Relaxed structures: Pm-3m TmTl(100) on P-42m AgIn5Se8(001)

10 cells of TmTl(100) on 4 of AgIn5Se8(001), with [03-1] along [010]; the film is strained by −0.9% and −0.9% in the plane and +2.0% along its normal. The learned potential PET-MAD placed the film on the substrate, for up to three pairs of terminations. DFT then relaxed up to 6 Å on each side of the interface, with the rest of the substrate held and the rest of the film rigid, and the same atoms of each slab alone.

The interface (8 Ag, 40 In, 64 Se, 40 Tl and 40 Tm atoms), relaxed in r2SCAN+rVV10:
192
Lattice="0 11.6184 0 -11.6184 0 0 0 0 50.4" pbc="T T F"
Ag -0.003 0.003 6.902
Ag -0.003 5.813 6.902
Se -7.252 1.457 7.04
Se -4.375 4.37 7.035
Se -7.252 7.266 7.04
Se -4.375 10.179 7.035
Se -1.731 1.735 7.099
Se -9.887 4.085 7.098
Se -1.731 7.544 7.099
Se -9.887 9.894 7.098
In -5.807 2.91 8.541
In -5.807 8.72 8.541
In -8.605 0.021 8.598
In -11.617 2.909 8.644
In -8.605 5.831 8.598
In -3.013 5.795 8.595
In -11.617 8.718 8.644
In -3.013 11.604 8.595
Se -10.284 1.287 10.273
Se -4.516 1.35 10.294
Se -7.105 4.465 10.296
Se -1.339 4.527 10.273
Se -10.284 7.096 10.273
Se -4.516 7.16 10.294
Se -7.105 10.274 10.296
Se -1.339 10.336 10.273
In -8.714 2.905 11.606
In -2.905 2.905 11.606
In -8.714 8.714 11.606
In -2.905 8.714 11.606
Se -7.115 1.306 12.913
Se -1.306 1.306 12.913
Se -10.313 4.504 12.913
Se -4.504 4.504 12.913
Se -7.115 7.115 12.913
Se -1.306 7.115 12.913
Se -10.313 10.313 12.913
Se -4.504 10.313 12.913
In -8.714 0 14.594
In -2.905 0 14.594
In -5.809 2.905 14.594
In 0 2.905 14.594
In -8.714 5.809 14.594
In -2.905 5.809 14.594
In -5.809 8.714 14.594
In 0 8.714 14.594
Se -10.017 1.601 16.109
Se -4.208 1.601 16.109
Se -7.41 4.208 16.109
Se -1.601 4.208 16.109
Se -10.017 7.41 16.109
Se -4.208 7.41 16.109
Se -7.41 10.017 16.109
Se -1.601 10.017 16.109
Ag -5.809 0 17.473
Ag 0 0 17.473
Ag -5.809 5.809 17.473
Ag 0 5.809 17.473
Se -7.41 1.601 18.836
Se -1.601 1.601 18.836
Se -10.017 4.208 18.836
Se -4.208 4.208 18.836
Se -7.41 7.41 18.836
Se -1.601 7.41 18.836
Se -10.017 10.017 18.836
Se -4.208 10.017 18.836
In -8.714 0 20.351
In -2.905 0 20.351
In -5.809 2.905 20.351
In 0 2.905 20.351
In -8.714 5.809 20.351
In -2.905 5.809 20.351
In -5.809 8.714 20.351
In 0 8.714 20.351
Se -10.313 1.306 22.032
Se -4.504 1.306 22.032
Se -7.115 4.504 22.032
Se -1.306 4.504 22.032
Se -10.313 7.115 22.032
Se -4.504 7.115 22.032
Se -7.115 10.313 22.032
Se -1.306 10.313 22.032
In -8.714 2.905 23.339
In -2.905 2.905 23.339
In -8.714 8.714 23.339
In -2.905 8.714 23.339
Se -4.449 10.449 24.514
Se -10.213 4.585 24.615
Se -10.569 9.99 24.635
Se -4.779 4.049 24.755
Se -7.003 7.411 24.756
Se -1.321 1.499 24.884
Se -7.661 1.18 25.026
Se -1.945 7.113 25.193
In -10.997 7.717 26.027
In -5.353 1.9 26.203
In -9.954 0.35 26.361
In -8.575 5.792 26.37
In -4.24 6.11 26.443
In -2.674 11.298 26.393
In -0.056 3.303 26.549
In -5.844 9.294 26.504
Ag -6.877 7.129 28.123
Ag -4.764 0.096 28.228
Se -5.859 3.621 28.719
Se -2.395 4.837 28.741
Se -0.038 9.398 28.695
Se -8.177 10.647 28.725
Se -1.264 1.356 28.906
Se -9.283 2.522 28.886
Se -3.505 8.279 28.9
Se -10.544 6.029 28.972
Tm -10.515 0.166 29.696
Tm -0.048 3.659 29.749
Tm -8.154 4.881 29.66
Tm -2.356 10.604 29.687
Tm -3.553 2.534 29.838
Tm -4.697 5.964 29.771
Tm -9.317 8.351 29.815
Tm -5.879 9.421 29.755
Tm -7.009 1.316 29.853
Tm -1.232 7.132 29.932
Tl -4.656 0.11 31.706
Tl -7.02 7.128 31.717
Tl -1.179 1.318 31.982
Tl -9.306 2.522 31.991
Tl -5.872 3.665 31.985
Tl -2.381 4.779 32.023
Tl -10.483 5.933 32.002
Tl -3.533 8.306 32.006
Tl -0.034 9.483 31.997
Tl -8.188 10.611 31.983
Tm -10.486 0.18 33.697
Tm -6.962 1.294 33.662
Tm -3.556 2.427 33.675
Tm -0.037 3.634 33.725
Tm -8.153 4.841 33.701
Tm -4.736 6.007 33.678
Tm -1.198 7.138 33.703
Tm -9.298 8.252 33.686
Tm -5.849 9.454 33.679
Tm -2.403 10.65 33.686
Tl -4.688 0.161 35.604
Tl -1.203 1.323 35.604
Tl -9.335 2.485 35.604
Tl -5.85 3.647 35.604
Tl -2.365 4.809 35.604
Tl -10.497 5.97 35.604
Tl -7.012 7.132 35.604
Tl -3.526 8.294 35.604
Tl -0.041 9.456 35.604
Tl -8.174 10.618 35.604
Tm -10.497 0.161 37.495
Tm -7.012 1.323 37.495
Tm -3.526 2.485 37.495
Tm -0.041 3.647 37.495
Tm -8.174 4.809 37.495
Tm -4.688 5.97 37.495
Tm -1.203 7.132 37.495
Tm -9.335 8.294 37.495
Tm -5.85 9.456 37.495
Tm -2.365 10.618 37.495
Tl -4.683 0.166 39.483
Tl -1.198 1.328 39.483
Tl -9.331 2.49 39.483
Tl -5.845 3.652 39.483
Tl -2.36 4.813 39.483
Tl -10.493 5.975 39.483
Tl -7.007 7.137 39.483
Tl -3.522 8.299 39.483
Tl -0.036 9.461 39.483
Tl -8.169 10.623 39.483
Tm -10.496 0.16 41.382
Tm -7.011 1.322 41.382
Tm -3.525 2.484 41.382
Tm -0.04 3.646 41.382
Tm -8.173 4.807 41.382
Tm -4.687 5.969 41.382
Tm -1.202 7.131 41.382
Tm -9.334 8.293 41.382
Tm -5.849 9.455 41.382
Tm -2.363 10.617 41.382
Tl -4.686 0.156 43.175
Tl -1.201 1.318 43.175
Tl -9.334 2.479 43.175
Tl -5.848 3.641 43.175
Tl -2.362 4.803 43.175
Tl -10.495 5.965 43.175
Tl -7.01 7.127 43.175
Tl -3.524 8.289 43.175
Tl -0.039 9.451 43.175
Tl -8.172 10.612 43.175

The strained slab of Pm-3m TmTl(100) alone (40 Tl and 40 Tm atoms), relaxed in r2SCAN+rVV10:
80
Lattice="0 11.6184 0 -11.6184 0 0 0 0 26.88" pbc="T T F"
Tm -7.029 1.158 6.996
Tm -3.542 2.321 6.998
Tm -0.053 3.482 6.994
Tm -8.187 4.645 6.995
Tm -4.703 5.805 6.995
Tm -1.216 6.966 6.992
Tm -9.351 8.123 6.993
Tm -5.869 9.285 6.995
Tm -2.382 10.449 6.997
Tm -10.512 11.61 6.994
Tl -1.216 1.158 8.769
Tl -9.351 2.319 8.773
Tl -5.866 3.482 8.775
Tl -2.377 4.644 8.773
Tl -10.513 5.804 8.776
Tl -7.027 6.966 8.779
Tl -3.541 8.128 8.775
Tl -0.055 9.29 8.773
Tl -8.189 10.451 8.773
Tl -4.705 11.613 8.771
Tm -7.027 1.156 10.71
Tm -3.541 2.318 10.709
Tm -0.058 3.48 10.711
Tm -8.19 4.641 10.711
Tm -4.702 5.803 10.711
Tm -1.217 6.968 10.711
Tm -9.351 8.129 10.71
Tm -5.864 9.29 10.711
Tm -2.379 10.454 10.71
Tm -10.512 11.614 10.71
Tl -1.217 1.158 12.604
Tl -9.35 2.32 12.604
Tl -5.865 3.482 12.604
Tl -2.379 4.643 12.604
Tl -10.512 5.805 12.604
Tl -7.026 6.967 12.604
Tl -3.541 8.129 12.604
Tl -0.055 9.291 12.604
Tl -8.188 10.453 12.604
Tl -4.703 11.614 12.604
Tm -7.026 1.158 14.495
Tm -3.541 2.32 14.495
Tm -0.055 3.482 14.495
Tm -8.188 4.643 14.495
Tm -4.703 5.805 14.495
Tm -1.217 6.967 14.495
Tm -9.35 8.129 14.495
Tm -5.865 9.291 14.495
Tm -2.379 10.453 14.495
Tm -10.512 11.614 14.495
Tl -4.698 0.001 16.483
Tl -1.212 1.163 16.483
Tl -9.345 2.325 16.483
Tl -5.86 3.486 16.483
Tl -2.374 4.648 16.483
Tl -10.507 5.81 16.483
Tl -7.022 6.972 16.483
Tl -3.536 8.134 16.483
Tl -0.051 9.296 16.483
Tl -8.184 10.457 16.483
Tm -7.025 1.157 18.382
Tm -3.54 2.319 18.382
Tm -0.054 3.48 18.382
Tm -8.187 4.642 18.382
Tm -4.702 5.804 18.382
Tm -1.216 6.966 18.382
Tm -9.349 8.128 18.382
Tm -5.864 9.29 18.382
Tm -2.378 10.451 18.382
Tm -10.511 11.613 18.382
Tl -1.215 1.153 20.175
Tl -9.348 2.314 20.175
Tl -5.863 3.476 20.175
Tl -2.377 4.638 20.175
Tl -10.51 5.8 20.175
Tl -7.024 6.962 20.175
Tl -3.539 8.124 20.175
Tl -0.053 9.285 20.175
Tl -8.186 10.447 20.175
Tl -4.701 11.609 20.175
